Relaxed point defects in MoO4Cu2 (C2/c)

Each is one defect in a periodic cell, named by the atoms that it adds and removes. Nearby atoms may have rearranged, and its site needn't be the most stable one. Unless it was free, the lattice is the bulk crystal's, which may come from another functional.

O in place of one Mo atom (Cu24Mo11O49, charge -5, atomic moments summing to 0.9 μB), loosely relaxed in r2SCAN+rVV10:
84
Lattice="1.8041 0 -9.6518 6.0907 8.7258 -0.523 6.0907 -8.7258 -0.523" pbc="T T T"
O 9.785 -5.805 -9.862
O 8.816 -3.357 -9.819
O 8.931 2.278 -9.665
O 8.978 -0.69 -9.444
O 8.943 4.972 -9.373
Cu 10.774 -0.495 -9.324
Cu 10.748 2.292 -9.237
Cu 10.492 -4.101 -9.14
O 2.826 -0.773 -9.106
Mo 7.661 -1.796 -9.042
Mo 7.615 3.895 -8.911
O 12.475 -0.704 -8.818
O 7.397 -6.741 -8.749
Cu 4.654 -3.548 -8.732
Cu 4.542 -0.656 -8.611
O 6.348 -0.729 -8.512
Cu 4.849 1.861 -8.536
O 6.245 4.881 -8.442
O 6.444 -3.411 -8.3
O 6.394 -6.068 -8.222
O 6.667 2.163 -8.174
O 8.452 -2.365 -7.375
O 8.414 3.432 -7.185
O 8.516 6.413 -7.042
O 8.539 -5.047 -6.913
Cu 10.242 -2.255 -6.905
Cu 10.446 0.642 -6.865
O 8.651 0.686 -6.87
Mo 7.295 7.724 -6.775
Cu 10.159 3.621 -6.71
Mo 7.184 -3.971 -6.619
O 2.438 0.364 -6.55
O 12.202 0.611 -6.44
Mo 7.331 1.779 -6.449
Cu 4.218 -2.271 -6.307
Cu 4.161 0.673 -6.284
Cu 4.246 3.421 -6.294
O 5.92 6.64 -6.113
O 5.839 -4.913 -5.974
O 5.956 0.738 -6.048
O 6.02 -2.23 -5.935
O 6.035 3.416 -5.8
O 7.921 -3.394 -4.932
O 7.998 2.336 -4.748
O 8.114 -0.722 -4.572
O 8.133 -6.717 -4.506
Cu 9.695 -3.463 -4.487
O 8.051 5.037 -4.549
Cu 9.928 -0.724 -4.386
O 1.786 -0.706 -4.276
Cu 9.777 2.242 -4.338
Mo 6.717 -1.752 -4.223
Mo 6.785 -7.844 -4.127
Mo 6.718 3.989 -4.109
O 11.709 -0.671 -4.008
Cu 3.739 -3.46 -3.893
Cu 3.564 -0.692 -3.883
O 5.464 -6.682 -3.766
O 5.383 -0.68 -3.781
Cu 3.807 2.188 -3.8
O 5.371 5.033 -3.713
O 5.527 -3.344 -3.513
O 5.578 2.334 -3.384
O 7.602 -4.868 -2.514
O 7.452 -2.223 -2.507
O 7.454 3.521 -2.388
O 7.67 0.804 -2.161
O 7.528 6.602 -2.184
Cu 9.236 -2.244 -2.074
Cu 9.462 0.719 -2.026
Cu 9.255 3.622 -1.982
O 1.412 0.546 -1.856
Mo 6.322 -3.914 -1.826
O 11.183 0.458 -1.737
Mo 6.317 1.829 -1.677
Cu 3.22 -2.173 -1.468
Mo 6.189 7.718 -1.5
O 4.973 -4.993 -1.431
Cu 3.18 0.602 -1.387
O 5.004 0.709 -1.308
Cu 3.15 3.238 -1.224
O 4.914 6.466 -1.212
O 5.016 -2.238 -1.047
O 5.052 3.361 -0.923

Cu in place of one O atom (Cu25Mo12O47, charge +1), loosely relaxed in r2SCAN+rVV10:
84
Lattice="1.8041 0 -9.6518 6.0907 8.7258 -0.523 6.0907 -8.7258 -0.523" pbc="T T T"
O 8.858 -3.516 -9.701
O 8.886 2.365 -9.669
O 9.058 -6.642 -9.403
O 8.989 -0.774 -9.393
O 9.054 5.101 -9.293
Cu 10.644 -3.58 -9.248
Cu 10.789 -0.664 -9.237
O 2.737 -0.613 -9.159
Cu 10.669 2.295 -9.233
Mo 7.715 -7.707 -8.984
Cu 6.801 -4.56 -8.984
Mo 7.66 -1.846 -8.999
Mo 7.72 4.014 -8.951
O 12.56 -0.54 -8.775
Cu 4.495 -0.781 -8.689
Cu 4.752 2.258 -8.723
O 6.406 -6.512 -8.588
O 6.348 5.052 -8.558
Cu 4.812 -3.479 -8.532
O 6.283 -0.863 -8.526
O 6.514 2.332 -8.262
O 8.317 -2.397 -7.293
O 8.402 3.483 -7.242
O 8.515 -5.085 -6.975
O 8.554 0.746 -6.979
O 8.525 6.586 -6.948
Cu 10.116 -2.295 -6.844
Cu 10.349 0.668 -6.82
Cu 10.173 3.572 -6.81
O 2.322 0.554 -6.749
Mo 7.219 1.818 -6.562
Mo 7.217 -4.001 -6.47
Mo 7.177 7.643 -6.544
O 12.125 0.584 -6.368
Cu 4.236 -2.255 -6.294
Cu 4.094 0.643 -6.291
Cu 4.233 3.552 -6.305
O 5.888 0.739 -6.152
O 5.824 6.584 -6.156
O 5.863 -5.055 -6.088
O 6.029 -2.332 -5.883
O 6.011 3.463 -5.844
O 7.947 2.322 -4.858
O 7.986 -3.437 -4.831
O 8.105 -6.577 -4.556
O 8.08 -0.721 -4.57
O 8.095 5.048 -4.572
Cu 9.756 -3.526 -4.395
Cu 9.879 -0.638 -4.408
Cu 9.726 2.24 -4.406
O 1.832 -0.585 -4.325
Mo 6.747 -1.787 -4.176
Mo 6.766 3.974 -4.153
Mo 6.772 -7.652 -4.137
O 11.66 -0.583 -3.964
Cu 3.795 -3.565 -3.895
Cu 3.608 -0.656 -3.878
Cu 3.81 2.242 -3.876
O 5.433 -6.583 -3.721
O 5.406 -0.746 -3.743
O 5.449 5.061 -3.729
O 5.587 -3.488 -3.489
O 5.582 2.33 -3.419
O 7.478 -2.298 -2.46
O 7.506 3.483 -2.451
O 7.71 -5.018 -2.196
O 7.655 0.774 -2.117
O 7.642 6.553 -2.132
Cu 9.254 -2.214 -1.985
Cu 9.448 0.656 -1.983
Cu 9.278 3.595 -2.005
O 1.412 0.557 -1.916
Mo 6.365 -3.956 -1.836
Mo 6.299 7.623 -1.755
Mo 6.318 1.847 -1.713
O 11.227 0.562 -1.544
Cu 3.193 0.653 -1.474
Cu 3.411 3.578 -1.474
Cu 3.34 -2.311 -1.408
O 5.008 -5.052 -1.344
O 4.985 0.771 -1.288
O 4.961 6.566 -1.327
O 5.144 -2.355 -1.059
O 5.182 3.507 -1.011

Cu in place of one O atom (Cu25Mo12O47, charge +3), loosely relaxed in r2SCAN+rVV10:
84
Lattice="1.8041 0 -9.6518 6.0907 8.7258 -0.523 6.0907 -8.7258 -0.523" pbc="T T T"
O 8.823 -3.567 -9.702
O 8.835 2.311 -9.684
O 9.052 -0.791 -9.399
O 8.972 5.038 -9.399
O 8.741 -6.473 -9.31
Cu 10.604 -3.631 -9.264
Cu 10.689 2.336 -9.256
Cu 10.8 -0.406 -9.174
O 2.877 -0.815 -9.148
Mo 8.028 -8.105 -9.025
Cu 7.303 -5.207 -9.038
Mo 7.741 -1.87 -8.994
Mo 7.623 3.976 -8.991
Cu 4.679 -3.708 -8.713
Cu 4.642 -0.839 -8.701
O 12.566 -0.323 -8.716
Cu 4.538 2.359 -8.605
O 6.307 5.078 -8.586
O 6.416 -0.827 -8.532
O 6.472 -3.64 -8.29
O 6.38 2.345 -8.248
O 8.372 -2.443 -7.284
O 8.371 3.471 -7.301
O 8.566 0.779 -7.016
O 8.515 6.648 -6.951
Cu 10.162 3.49 -6.905
O 8.564 -5.12 -6.836
Cu 10.142 -2.335 -6.813
Cu 10.362 0.743 -6.794
O 2.311 0.594 -6.665
Mo 7.203 1.817 -6.588
Mo 7.217 -4.021 -6.45
Mo 7.183 7.682 -6.443
Cu 4.226 -2.252 -6.307
O 12.135 0.626 -6.312
Cu 4.095 0.68 -6.276
O 5.86 -5.112 -6.156
O 5.892 0.716 -6.173
Cu 4.265 3.533 -6.207
O 5.828 6.621 -6.161
O 6.016 -2.367 -5.885
O 6.043 3.455 -5.839
O 7.947 2.315 -4.879
O 7.935 -3.488 -4.805
O 8.067 -0.738 -4.624
O 8.081 5.04 -4.567
O 8.107 -6.565 -4.483
Cu 9.856 -0.63 -4.478
Cu 9.724 -3.585 -4.388
Cu 9.712 2.224 -4.417
Mo 6.74 -1.786 -4.189
O 1.815 -0.593 -4.243
Mo 6.768 -7.613 -4.078
Mo 6.766 3.951 -4.134
O 11.623 -0.611 -3.991
Cu 3.771 -3.549 -3.916
O 5.401 -0.739 -3.771
Cu 3.607 -0.64 -3.849
Cu 3.818 2.223 -3.827
O 5.413 -6.58 -3.667
O 5.427 5.031 -3.733
O 5.546 -3.479 -3.508
O 5.598 2.295 -3.424
O 7.456 -2.306 -2.473
O 7.494 3.45 -2.433
O 7.647 -5.021 -2.192
O 7.627 6.503 -2.237
O 7.686 0.735 -2.124
Cu 9.238 -2.257 -2.006
Cu 9.261 3.515 -1.982
Mo 6.297 -3.953 -1.862
Cu 9.476 0.706 -1.88
Mo 6.28 7.544 -1.878
O 1.365 0.535 -1.836
Mo 6.32 1.785 -1.715
Cu 3.341 -2.291 -1.473
Cu 3.177 0.613 -1.468
Cu 3.338 3.547 -1.464
O 4.98 -5.106 -1.37
O 11.236 0.529 -1.42
O 4.974 0.719 -1.31
O 4.952 6.54 -1.346
O 5.129 -2.378 -1.024
O 5.108 3.445 -1.029

Cu in place of one O atom (Cu25Mo12O47, charge -1, atomic moments summing to 1.8 μB), loosely relaxed in r2SCAN+rVV10:
84
Lattice="1.8041 0 -9.6518 6.0907 8.7258 -0.523 6.0907 -8.7258 -0.523" pbc="T T T"
O 8.88 -3.444 -9.658
O 8.867 2.309 -9.677
O 9.008 -0.717 -9.37
O 9.007 5.063 -9.385
O 8.824 -6.452 -9.327
Cu 10.782 2.056 -9.287
Cu 10.656 -3.564 -9.217
Cu 10.805 -0.561 -9.24
O 2.788 -0.529 -9.203
Mo 7.552 -7.751 -9.06
Cu 6.615 -5.39 -9.008
Mo 7.704 -1.814 -8.952
Mo 7.698 3.964 -8.964
O 12.57 -0.628 -8.806
Cu 4.713 -3.62 -8.683
Cu 4.549 -0.559 -8.712
Cu 4.563 2.257 -8.639
O 6.328 -0.808 -8.524
O 6.357 5.027 -8.543
O 6.531 -3.54 -8.258
O 6.404 2.328 -8.252
O 8.416 3.431 -7.278
O 8.406 -2.326 -7.231
O 8.509 0.745 -6.984
O 8.565 6.544 -6.974
O 8.581 -5.034 -6.88
Cu 10.325 0.697 -6.865
Cu 10.219 3.482 -6.9
Cu 10.193 -2.236 -6.812
O 2.213 0.576 -6.698
Mo 7.162 1.812 -6.578
Mo 7.26 7.671 -6.557
Mo 7.26 -3.952 -6.45
O 12.094 0.585 -6.369
Cu 4.007 0.675 -6.362
Cu 4.266 -2.256 -6.276
Cu 4.282 3.568 -6.298
O 5.892 6.608 -6.157
O 5.906 -5.017 -6.08
O 5.807 0.762 -6.147
O 6.053 3.486 -5.851
O 6.055 -2.294 -5.844
O 7.919 2.296 -4.857
O 7.981 -3.455 -4.78
O 8.087 -6.584 -4.555
O 8.112 -0.733 -4.576
O 8.128 5.019 -4.544
Cu 9.768 -3.531 -4.373
Cu 9.912 -0.669 -4.413
Cu 9.696 2.199 -4.406
O 1.869 -0.584 -4.314
Mo 6.741 -7.655 -4.157
Mo 6.76 -1.768 -4.139
Mo 6.789 3.953 -4.136
O 11.704 -0.625 -4.003
Cu 3.824 -3.536 -3.88
Cu 3.646 -0.626 -3.873
Cu 3.793 2.247 -3.859
O 5.406 -6.586 -3.726
O 5.444 -0.693 -3.706
O 5.468 5.048 -3.729
O 5.598 -3.426 -3.443
O 5.568 2.342 -3.413
O 7.515 -2.274 -2.43
O 7.518 3.45 -2.436
O 7.7 -5.016 -2.178
O 7.621 0.73 -2.157
O 7.697 6.575 -2.15
Cu 9.3 -2.229 -1.993
Cu 9.412 0.692 -1.975
Cu 9.295 3.518 -1.963
O 1.396 0.581 -1.935
Mo 6.399 -3.915 -1.767
Mo 6.339 7.638 -1.762
O 11.189 0.523 -1.683
Mo 6.315 1.823 -1.699
Cu 3.398 -2.246 -1.474
Cu 3.389 3.552 -1.464
O 5.028 -5.004 -1.358
Cu 3.158 0.705 -1.438
O 4.958 0.771 -1.292
O 5.008 6.565 -1.321
O 5.165 -2.313 -1.001
O 5.156 3.489 -1.015

Cu in place of one O atom (Cu25Mo12O47, charge -3, atomic moments summing to 1.8 μB), loosely relaxed in r2SCAN+rVV10:
84
Lattice="1.8041 0 -9.6518 6.0907 8.7258 -0.523 6.0907 -8.7258 -0.523" pbc="T T T"
O 8.883 -3.444 -9.675
O 8.868 2.306 -9.66
O 8.992 -0.73 -9.373
O 9.022 5.049 -9.372
O 8.71 -6.437 -9.314
Cu 10.85 2.101 -9.272
Cu 10.645 -3.586 -9.214
O 2.783 -0.528 -9.199
Cu 10.784 -0.512 -9.22
Mo 7.482 -7.807 -9.071
Cu 6.798 -5.406 -9.026
Mo 7.7 3.962 -8.961
Mo 7.689 -1.843 -8.946
O 12.562 -0.716 -8.818
Cu 4.745 -3.769 -8.717
Cu 4.549 -0.503 -8.713
Cu 4.469 2.27 -8.619
O 6.352 5.025 -8.557
O 6.324 -0.809 -8.533
O 6.555 -3.543 -8.315
O 6.343 2.345 -8.248
O 8.395 3.438 -7.268
O 8.4 -2.279 -7.231
O 8.464 0.77 -7.008
O 8.567 6.526 -6.985
O 8.583 -4.967 -6.942
Cu 10.296 0.73 -6.912
Cu 10.2 3.469 -6.891
Cu 10.187 -2.256 -6.801
O 2.164 0.562 -6.701
Mo 7.12 1.832 -6.591
Mo 7.242 7.643 -6.546
Mo 7.201 -3.903 -6.396
O 12.06 0.551 -6.388
Cu 3.957 0.71 -6.361
Cu 4.262 -2.19 -6.217
O 5.758 0.783 -6.154
Cu 4.256 3.641 -6.2
O 5.886 6.563 -6.131
O 5.879 -5.02 -6.046
O 6.06 -2.221 -5.841
O 6.047 3.499 -5.825
O 7.914 2.286 -4.858
O 8.039 -3.402 -4.752
O 8.078 -6.617 -4.56
O 8.142 -0.65 -4.615
O 8.152 5.005 -4.525
Cu 9.81 -3.565 -4.363
Cu 9.941 -0.693 -4.429
Cu 9.693 2.168 -4.431
O 1.892 -0.606 -4.314
Mo 6.742 -7.704 -4.181
Mo 6.807 -1.717 -4.151
Mo 6.819 3.933 -4.109
O 11.735 -0.68 -4.024
Cu 3.841 -3.48 -3.897
Cu 3.678 -0.651 -3.882
Cu 3.79 2.264 -3.887
O 5.399 -6.64 -3.741
O 5.484 -0.645 -3.663
O 5.515 5.038 -3.676
O 5.622 -3.379 -3.492
O 5.566 2.337 -3.398
O 7.536 -2.245 -2.425
O 7.548 3.416 -2.413
O 7.706 -5.01 -2.196
O 7.612 0.716 -2.141
O 7.724 6.566 -2.143
Cu 9.323 -2.265 -2.016
Cu 9.403 0.655 -1.991
O 1.388 0.571 -1.929
Mo 6.413 -3.875 -1.811
Cu 9.312 3.481 -1.839
Mo 6.348 7.61 -1.768
O 11.178 0.472 -1.714
Mo 6.312 1.821 -1.683
O 5.038 -4.969 -1.464
Cu 3.42 -2.251 -1.492
Cu 3.395 3.549 -1.474
Cu 3.132 0.73 -1.378
O 4.939 0.796 -1.267
O 5.031 6.518 -1.322
O 5.18 -2.3 -1.038
O 5.161 3.499 -1.02

Cu in place of one O atom (Cu25Mo12O47, charge +2, atomic moments summing to 0.8 μB), loosely relaxed in r2SCAN+rVV10:
84
Lattice="1.8041 0 -9.6518 6.0907 8.7258 -0.523 6.0907 -8.7258 -0.523" pbc="T T T"
O 8.869 -3.493 -9.729
O 8.833 2.298 -9.671
O 9.022 -0.769 -9.376
O 9.01 5.031 -9.389
O 8.735 -6.363 -9.292
Cu 10.636 -3.601 -9.257
Cu 10.716 2.24 -9.306
O 2.834 -0.679 -9.178
Cu 10.794 -0.472 -9.177
Cu 6.846 -5.477 -9.076
Mo 7.975 -7.953 -8.973
Mo 7.727 -1.877 -8.984
Mo 7.661 3.966 -8.987
Cu 4.725 -3.759 -8.717
Cu 4.593 -0.77 -8.712
O 12.563 -0.393 -8.719
Cu 4.534 2.389 -8.601
O 6.339 5.06 -8.577
O 6.367 -0.865 -8.531
O 6.53 -3.666 -8.291
O 6.378 2.341 -8.243
O 8.38 -2.418 -7.272
O 8.383 3.459 -7.294
O 8.547 0.772 -7.005
O 8.531 6.653 -6.961
O 8.567 -5.101 -6.853
Cu 10.177 3.472 -6.906
Cu 10.148 -2.32 -6.807
Cu 10.347 0.715 -6.797
O 2.286 0.623 -6.627
Mo 7.188 1.815 -6.584
Mo 7.231 -4.019 -6.454
Mo 7.172 7.666 -6.475
Cu 4.238 -2.232 -6.311
O 12.121 0.594 -6.325
Cu 4.076 0.701 -6.257
O 5.875 0.722 -6.16
Cu 4.27 3.554 -6.229
O 5.843 6.576 -6.155
O 5.872 -5.1 -6.128
O 6.023 -2.36 -5.885
O 6.046 3.461 -5.836
O 7.942 2.311 -4.875
O 7.952 -3.469 -4.808
O 8.065 -0.731 -4.611
O 8.094 5.038 -4.551
O 8.106 -6.551 -4.53
Cu 9.855 -0.638 -4.457
Cu 9.739 -3.567 -4.388
Cu 9.712 2.207 -4.43
O 1.811 -0.596 -4.264
Mo 6.735 -1.786 -4.186
Mo 6.787 -7.62 -4.101
Mo 6.778 3.948 -4.128
O 11.63 -0.624 -4.001
Cu 3.785 -3.547 -3.888
Cu 3.6 -0.653 -3.86
O 5.396 -0.735 -3.766
Cu 3.82 2.228 -3.847
O 5.414 -6.603 -3.692
O 5.44 5.027 -3.727
O 5.565 -3.467 -3.486
O 5.6 2.298 -3.418
O 7.466 -2.288 -2.474
O 7.506 3.448 -2.427
O 7.676 -5.011 -2.196
O 7.634 6.566 -2.179
O 7.708 0.746 -2.109
Cu 9.246 -2.263 -2.01
Cu 9.282 3.501 -1.988
O 1.388 0.559 -1.888
Cu 9.502 0.689 -1.85
Mo 6.336 -3.939 -1.828
Mo 6.233 7.57 -1.849
Mo 6.329 1.783 -1.71
Cu 3.339 -2.259 -1.453
O 11.284 0.46 -1.498
Cu 3.189 0.61 -1.498
Cu 3.364 3.55 -1.467
O 5.01 -5.093 -1.394
O 4.985 0.712 -1.315
O 4.959 6.487 -1.333
O 5.122 -2.379 -1.018
O 5.13 3.441 -1.026

Cu in place of one O atom (Cu25Mo12O47, charge -2, atomic moments summing to 0.9 μB), loosely relaxed in r2SCAN+rVV10:
84
Lattice="1.8041 0 -9.6518 6.0907 8.7258 -0.523 6.0907 -8.7258 -0.523" pbc="T T T"
O 8.867 2.31 -9.661
O 8.878 -3.433 -9.633
O 9.001 -0.689 -9.361
O 9.02 5.06 -9.38
O 8.719 -6.407 -9.268
Cu 10.839 2.119 -9.283
Cu 10.653 -3.555 -9.219
O 2.796 -0.529 -9.203
Cu 10.797 -0.498 -9.215
Mo 7.512 -7.803 -9.064
Cu 6.769 -5.396 -9.098
Mo 7.729 -1.837 -8.962
Mo 7.705 3.971 -8.958
O 12.569 -0.704 -8.809
Cu 4.741 -3.786 -8.725
Cu 4.562 -0.536 -8.713
Cu 4.476 2.284 -8.601
O 6.337 -0.833 -8.541
O 6.357 5.031 -8.55
O 6.545 -3.548 -8.253
O 6.349 2.332 -8.248
O 8.395 3.436 -7.27
O 8.415 -2.309 -7.221
O 8.482 0.77 -6.989
O 8.575 6.518 -6.973
O 8.573 -5.011 -6.852
Cu 10.31 0.729 -6.898
Cu 10.201 3.47 -6.893
Cu 10.2 -2.247 -6.811
O 2.183 0.553 -6.693
Mo 7.124 1.821 -6.588
Mo 7.262 7.639 -6.553
Mo 7.238 -3.929 -6.45
O 12.077 0.555 -6.378
Cu 3.974 0.697 -6.359
Cu 4.274 3.606 -6.29
Cu 4.275 -2.219 -6.231
O 5.776 0.765 -6.151
O 5.883 -4.989 -6.062
O 5.895 6.579 -6.139
O 6.075 -2.244 -5.859
O 6.043 3.484 -5.841
O 7.906 2.292 -4.859
O 7.984 -3.424 -4.777
O 8.084 -6.606 -4.564
O 8.14 -0.69 -4.588
O 8.126 5.009 -4.536
Cu 9.769 -3.536 -4.385
Cu 9.943 -0.677 -4.43
Cu 9.687 2.179 -4.418
O 1.874 -0.607 -4.312
Mo 6.743 -7.685 -4.173
Mo 6.778 -1.72 -4.154
Mo 6.796 3.935 -4.116
O 11.733 -0.665 -4.019
Cu 3.823 -3.485 -3.889
Cu 3.658 -0.644 -3.88
O 5.398 -6.625 -3.756
Cu 3.786 2.246 -3.839
O 5.457 -0.649 -3.687
O 5.467 5.029 -3.719
O 5.604 -3.366 -3.499
O 5.562 2.333 -3.395
O 7.532 -2.234 -2.442
O 7.518 3.436 -2.42
O 7.714 -5.047 -2.164
O 7.617 0.726 -2.146
O 7.724 6.571 -2.15
Cu 9.313 -2.25 -1.991
Cu 9.41 0.669 -1.984
O 1.389 0.572 -1.931
Cu 9.29 3.511 -1.903
Mo 6.434 -3.88 -1.836
Mo 6.35 7.611 -1.771
O 11.187 0.478 -1.701
Mo 6.311 1.818 -1.676
O 5.006 -4.973 -1.466
Cu 3.425 -2.253 -1.487
Cu 3.139 0.718 -1.391
Cu 3.394 3.544 -1.412
O 4.944 0.787 -1.255
O 5.026 6.526 -1.334
O 5.187 -2.303 -1.018
O 5.167 3.5 -1.012

Cu in place of one Mo atom (Cu25Mo11O48, charge -5), loosely relaxed in r2SCAN+rVV10:
84
Lattice="1.8041 0 -9.6518 6.0907 8.7258 -0.523 6.0907 -8.7258 -0.523" pbc="T T T"
O 8.839 -3.458 -9.713
O 8.781 2.235 -9.685
O 9.207 -6.339 -9.567
O 8.975 -0.753 -9.431
O 9.015 4.944 -9.424
Cu 10.763 -0.546 -9.306
Cu 10.592 -3.801 -9.206
Cu 10.555 2.209 -9.223
O 2.875 -0.77 -9.14
Cu 7.668 -7.147 -8.968
Mo 7.672 -1.851 -8.968
Mo 7.669 3.907 -8.968
O 12.468 -0.767 -8.798
Cu 4.746 -3.8 -8.729
Cu 4.786 2.207 -8.713
Cu 4.578 -0.544 -8.628
O 6.367 -0.753 -8.507
O 6.323 4.945 -8.514
O 6.133 -6.332 -8.37
O 6.559 2.235 -8.25
O 6.501 -3.457 -8.225
O 8.489 -2.341 -7.283
O 8.443 3.416 -7.262
O 8.585 6.53 -7.048
O 8.562 -5.064 -6.897
O 8.565 0.697 -6.923
Cu 10.382 0.687 -6.906
Cu 10.245 3.503 -6.865
Cu 10.277 -2.214 -6.829
O 2.275 0.57 -6.749
Mo 7.291 7.738 -6.74
Mo 7.237 -3.968 -6.542
Mo 7.238 1.794 -6.529
O 12.134 0.585 -6.397
Cu 4.28 3.47 -6.404
Cu 4.279 -2.227 -6.297
Cu 4.03 0.713 -6.323
O 5.853 0.767 -6.127
O 5.968 6.639 -6.083
O 5.911 -4.972 -5.982
O 6.066 -2.259 -5.864
O 6.057 3.465 -5.855
O 7.963 -3.407 -4.828
O 7.957 2.312 -4.82
O 8.109 5.024 -4.566
O 8.104 -6.63 -4.534
O 8.121 -0.716 -4.535
Cu 9.74 -3.478 -4.401
Cu 9.925 -0.658 -4.359
Cu 9.734 2.205 -4.386
O 1.842 -0.598 -4.33
Mo 6.767 -7.754 -4.144
Mo 6.769 -1.786 -4.144
Mo 6.768 3.973 -4.142
O 11.696 -0.596 -3.958
Cu 3.798 -3.48 -3.887
Cu 3.612 -0.661 -3.926
Cu 3.802 2.206 -3.897
O 5.433 -6.628 -3.753
O 5.416 -0.716 -3.752
O 5.428 5.026 -3.72
O 5.575 -3.406 -3.459
O 5.578 2.312 -3.464
O 7.471 -2.259 -2.423
O 7.479 3.466 -2.429
O 7.625 -4.972 -2.3
O 7.685 0.768 -2.158
O 7.569 6.64 -2.206
Cu 9.257 -2.226 -1.99
Cu 9.507 0.714 -1.963
O 1.405 0.583 -1.891
Cu 9.256 3.472 -1.881
Mo 6.299 1.794 -1.755
Mo 6.299 -3.966 -1.744
Cu 3.26 -2.213 -1.457
O 11.263 0.571 -1.541
Mo 6.245 7.738 -1.545
O 4.974 -5.062 -1.39
Cu 3.158 0.682 -1.384
O 4.974 0.695 -1.363
Cu 3.29 3.498 -1.417
O 4.952 6.531 -1.237
O 5.048 -2.342 -1.002
O 5.092 3.414 -1.022

Cu in place of one Mo atom (Cu25Mo11O48, charge -4, atomic moments summing to 1 μB), loosely relaxed in r2SCAN+rVV10:
84
Lattice="1.8041 0 -9.6518 6.0907 8.7258 -0.523 6.0907 -8.7258 -0.523" pbc="T T T"
O 8.847 -3.465 -9.706
O 8.797 2.254 -9.694
O 9.199 -6.457 -9.648
O 8.971 -0.751 -9.434
O 9.019 4.951 -9.4
Cu 10.761 -0.558 -9.316
Cu 10.609 -3.709 -9.215
Cu 10.573 2.173 -9.234
O 2.88 -0.79 -9.148
Cu 7.67 -7.207 -8.968
Mo 7.67 -1.84 -8.968
Mo 7.672 3.903 -8.968
O 12.46 -0.788 -8.791
Cu 4.735 -3.71 -8.722
Cu 4.768 2.173 -8.703
Cu 4.578 -0.56 -8.62
O 6.369 -0.752 -8.501
O 6.325 4.952 -8.539
O 6.142 -6.451 -8.291
O 6.497 -3.466 -8.231
O 6.543 2.255 -8.243
O 8.466 -2.339 -7.288
O 8.434 3.417 -7.261
O 8.58 6.552 -7.033
O 8.565 -5.05 -6.919
O 8.549 0.703 -6.925
Cu 10.365 0.678 -6.893
Cu 10.256 -2.216 -6.824
O 2.252 0.587 -6.77
Cu 10.223 3.505 -6.824
Mo 7.266 7.732 -6.723
Mo 7.227 -3.98 -6.541
Mo 7.224 1.796 -6.523
O 12.121 0.578 -6.385
Cu 4.009 0.735 -6.36
Cu 4.281 3.493 -6.395
Cu 4.272 -2.234 -6.288
O 5.832 0.78 -6.127
O 5.95 6.629 -6.079
O 5.901 -4.98 -6.003
O 6.06 -2.277 -5.859
O 6.055 3.475 -5.853
O 7.961 -3.421 -4.842
O 7.954 2.315 -4.823
O 8.11 5.034 -4.569
O 8.103 -6.615 -4.533
O 8.117 -0.724 -4.538
Cu 9.736 -3.494 -4.394
Cu 9.921 -0.652 -4.366
Cu 9.735 2.224 -4.395
O 1.847 -0.579 -4.338
Mo 6.767 -7.739 -4.144
Mo 6.768 -1.789 -4.143
Mo 6.769 3.987 -4.142
Cu 3.802 -3.494 -3.891
Cu 3.614 -0.654 -3.919
O 11.688 -0.578 -3.949
Cu 3.8 2.223 -3.891
O 5.433 -6.613 -3.755
O 5.418 -0.725 -3.749
O 5.428 5.034 -3.718
O 5.581 2.316 -3.461
O 5.576 -3.422 -3.442
O 7.477 -2.276 -2.427
O 7.483 3.475 -2.432
O 7.637 -4.98 -2.281
O 7.703 0.78 -2.158
O 7.587 6.629 -2.208
Cu 9.265 -2.233 -1.999
O 1.414 0.578 -1.903
Cu 9.526 0.735 -1.926
Cu 9.257 3.493 -1.89
Mo 6.311 1.796 -1.763
Mo 6.311 -3.979 -1.743
Mo 6.272 7.733 -1.564
Cu 3.281 -2.215 -1.462
O 11.284 0.586 -1.516
Cu 3.315 3.506 -1.462
O 4.973 -5.049 -1.365
Cu 3.17 0.677 -1.395
O 4.987 0.702 -1.36
O 4.957 6.552 -1.255
O 5.071 -2.338 -0.997
O 5.103 3.417 -1.024
